Relaxed structures: Sr2AlNbO6

In Sr2AlNbO6, one O atom in 24 was replaced by S or Cl. All runs used one cell of 40 atoms, in which the atoms and the lattice relaxed.

Sr2AlNbO6 (Fm-3m), relaxed in PBE0:
{"group": "Fm-3m", "cell": {"a": 7.769}, "sites": [["Al", "4a", 0, 0, 0], ["Nb", "4b", 0, 0, 0.5], ["O", "24e", 0, 0, 0.2463], ["Sr", "8c", 0.25, 0.25, 0.25]]}

S substituting for O in Sr2AlNbO6 (Fm-3m), 1 in 24, relaxed in r2SCAN:
{"group": "P4mm", "cell": {"a": 7.761, "c": 8.143}, "sites": [["Al", "1a", 0, 0, 0.0025], ["Al", "1b", 0.5, 0.5, 0.9695], ["Al", "2c", 0, 0.5, 0.5111], ["Nb", "1a", 0, 0, 0.5057], ["Nb", "1b", 0.5, 0.5, 0.5205], ["Nb", "2c", 0, 0.5, 0.9984], ["O", "1a", 0, 0, 0.2526], ["O", "1a", 0, 0, 0.7508], ["O", "1b", 0.5, 0.5, 0.7525], ["O", "2c", 0, 0.5, 0.2465], ["O", "2c", 0, 0.5, 0.7474], ["O", "4e", 0, 0.2432, 0.0022], ["O", "4e", 0, 0.2545, 0.4994], ["O", "4f", 0.2439, 0.5, 0.513], ["O", "4f", 0.2518, 0.5, 0.9774], ["S", "1b", 0.5, 0.5, 0.2361], ["Sr", "4d", 0.2399, 0.2399, 0.2549], ["Sr", "4d", 0.2474, 0.2474, 0.7538]]}

S substituting for O in Sr2AlNbO6 (Fm-3m), 1 in 24, relaxed in PBEsol:
{"group": "P4mm", "cell": {"a": 7.741, "c": 8.102}, "sites": [["Al", "1a", 0, 0, 0.002], ["Al", "1b", 0.5, 0.5, 0.9697], ["Al", "2c", 0, 0.5, 0.5082], ["Nb", "1a", 0, 0, 0.5053], ["Nb", "1b", 0.5, 0.5, 0.52], ["Nb", "2c", 0, 0.5, 0.9981], ["O", "1a", 0, 0, 0.2528], ["O", "1a", 0, 0, 0.7519], ["O", "1b", 0.5, 0.5, 0.7524], ["O", "2c", 0, 0.5, 0.2484], ["O", "2c", 0, 0.5, 0.7478], ["O", "4e", 0, 0.2436, 0.003], ["O", "4e", 0, 0.2543, 0.4994], ["O", "4f", 0.2441, 0.5, 0.5128], ["O", "4f", 0.2519, 0.5, 0.9778], ["S", "1b", 0.5, 0.5, 0.236], ["Sr", "4d", 0.24, 0.24, 0.2547], ["Sr", "4d", 0.2476, 0.2476, 0.7535]]}

S substituting for O in Sr2AlNbO6 (Fm-3m), 1 in 24, relaxed in r2SCAN+rVV10:
{"group": "P4mm", "cell": {"a": 7.744, "c": 8.107}, "sites": [["Al", "1a", 0, 0, 0.0019], ["Al", "1b", 0.5, 0.5, 0.9697], ["Al", "2c", 0, 0.5, 0.5088], ["Nb", "1a", 0, 0, 0.5053], ["Nb", "1b", 0.5, 0.5, 0.5203], ["Nb", "2c", 0, 0.5, 0.998], ["O", "1a", 0, 0, 0.2524], ["O", "1a", 0, 0, 0.752], ["O", "1b", 0.5, 0.5, 0.7528], ["O", "2c", 0, 0.5, 0.2484], ["O", "2c", 0, 0.5, 0.7475], ["O", "4e", 0, 0.2432, 0.0027], ["O", "4e", 0, 0.2545, 0.4997], ["O", "4f", 0.2437, 0.5, 0.5131], ["O", "4f", 0.2521, 0.5, 0.9781], ["S", "1b", 0.5, 0.5, 0.2361], ["Sr", "4d", 0.24, 0.24, 0.2543], ["Sr", "4d", 0.2474, 0.2474, 0.7531]]}

S substituting for O in Sr2AlNbO6 (Fm-3m), 1 in 24, relaxed in PBE0:
{"group": "P4mm", "cell": {"a": 7.724, "c": 8.194}, "sites": [["Al", "1a", 0, 0, 0.0082], ["Al", "1b", 0.5, 0.5, 0.9684], ["Al", "2c", 0, 0.5, 0.5185], ["Nb", "1a", 0, 0, 0.5072], ["Nb", "1b", 0.5, 0.5, 0.5212], ["Nb", "2c", 0, 0.5, 0.9999], ["O", "1a", 0, 0, 0.2519], ["O", "1a", 0, 0, 0.7452], ["O", "1b", 0.5, 0.5, 0.7508], ["O", "2c", 0, 0.5, 0.2395], ["O", "2c", 0, 0.5, 0.7473], ["O", "4e", 0, 0.2433, 0.0003], ["O", "4e", 0, 0.2543, 0.4977], ["O", "4f", 0.2445, 0.5, 0.5122], ["O", "4f", 0.2512, 0.5, 0.9752], ["S", "1b", 0.5, 0.5, 0.2357], ["Sr", "4d", 0.2399, 0.2399, 0.2578], ["Sr", "4d", 0.2471, 0.2471, 0.757]]}

S substituting for O in Sr2AlNbO6 (Fm-3m), 1 in 24, relaxed in HSE06:
{"group": "P4mm", "cell": {"a": 7.724, "c": 8.198}, "sites": [["Al", "1a", 0, 0, 0.0085], ["Al", "1b", 0.5, 0.5, 0.9684], ["Al", "2c", 0, 0.5, 0.5188], ["Nb", "1a", 0, 0, 0.5072], ["Nb", "1b", 0.5, 0.5, 0.5212], ["Nb", "2c", 0, 0.5, 0.9999], ["O", "1a", 0, 0, 0.2518], ["O", "1a", 0, 0, 0.7449], ["O", "1b", 0.5, 0.5, 0.7508], ["O", "2c", 0, 0.5, 0.2392], ["O", "2c", 0, 0.5, 0.7473], ["O", "4e", 0, 0.2433, 0.0002], ["O", "4e", 0, 0.2544, 0.4976], ["O", "4f", 0.2445, 0.5, 0.5122], ["O", "4f", 0.2512, 0.5, 0.9752], ["S", "1b", 0.5, 0.5, 0.2358], ["Sr", "4d", 0.2399, 0.2399, 0.2579], ["Sr", "4d", 0.2472, 0.2472, 0.7572]]}

Cl substituting for O in Sr2AlNbO6 (Fm-3m), 1 in 24, relaxed in r2SCAN:
{"group": "P4mm", "cell": {"a": 7.764, "c": 8.115}, "sites": [["Al", "1a", 0, 0, 0.0004], ["Al", "1b", 0.5, 0.5, 0.9683], ["Al", "2c", 0, 0.5, 0.5048], ["Cl", "1b", 0.5, 0.5, 0.236], ["Nb", "1a", 0, 0, 0.5057], ["Nb", "1b", 0.5, 0.5, 0.5261], ["Nb", "2c", 0, 0.5, 0.9983], ["O", "1a", 0, 0, 0.2497], ["O", "1a", 0, 0, 0.7543], ["O", "1b", 0.5, 0.5, 0.7546], ["O", "2c", 0, 0.5, 0.2501], ["O", "2c", 0, 0.5, 0.7469], ["O", "4e", 0, 0.243, 0.002], ["O", "4e", 0, 0.2557, 0.4998], ["O", "4f", 0.2452, 0.5, 0.5062], ["O", "4f", 0.2554, 0.5, 0.986], ["Sr", "4d", 0.2369, 0.2369, 0.2537], ["Sr", "4d", 0.2449, 0.2449, 0.7534]]}

Cl substituting for O in Sr2AlNbO6 (Fm-3m), 1 in 24, relaxed in PBEsol:
{"group": "P4mm", "cell": {"a": 7.742, "c": 8.081}, "sites": [["Al", "1a", 0, 0, 0.0005], ["Al", "1b", 0.5, 0.5, 0.9687], ["Al", "2c", 0, 0.5, 0.5035], ["Cl", "1b", 0.5, 0.5, 0.2362], ["Nb", "1a", 0, 0, 0.5057], ["Nb", "1b", 0.5, 0.5, 0.5253], ["Nb", "2c", 0, 0.5, 0.9984], ["O", "1a", 0, 0, 0.2498], ["O", "1a", 0, 0, 0.7545], ["O", "1b", 0.5, 0.5, 0.7543], ["O", "2c", 0, 0.5, 0.2507], ["O", "2c", 0, 0.5, 0.7471], ["O", "4e", 0, 0.2432, 0.0023], ["O", "4e", 0, 0.2554, 0.4996], ["O", "4f", 0.2454, 0.5, 0.5056], ["O", "4f", 0.2553, 0.5, 0.9863], ["Sr", "4d", 0.2368, 0.2368, 0.2538], ["Sr", "4d", 0.245, 0.245, 0.7537]]}

Cl substituting for O in Sr2AlNbO6 (Fm-3m), 1 in 24, relaxed in r2SCAN+rVV10:
{"group": "P4mm", "cell": {"a": 7.746, "c": 8.086}, "sites": [["Al", "1a", 0, 0, 0.0003], ["Al", "1b", 0.5, 0.5, 0.9687], ["Al", "2c", 0, 0.5, 0.5037], ["Cl", "1b", 0.5, 0.5, 0.2361], ["Nb", "1a", 0, 0, 0.5056], ["Nb", "1b", 0.5, 0.5, 0.526], ["Nb", "2c", 0, 0.5, 0.9982], ["O", "1a", 0, 0, 0.2495], ["O", "1a", 0, 0, 0.7548], ["O", "1b", 0.5, 0.5, 0.7548], ["O", "2c", 0, 0.5, 0.251], ["O", "2c", 0, 0.5, 0.7469], ["O", "4e", 0, 0.2429, 0.0021], ["O", "4e", 0, 0.2558, 0.4999], ["O", "4f", 0.2451, 0.5, 0.506], ["O", "4f", 0.2556, 0.5, 0.9864], ["Sr", "4d", 0.2371, 0.2371, 0.2535], ["Sr", "4d", 0.2449, 0.2449, 0.7531]]}
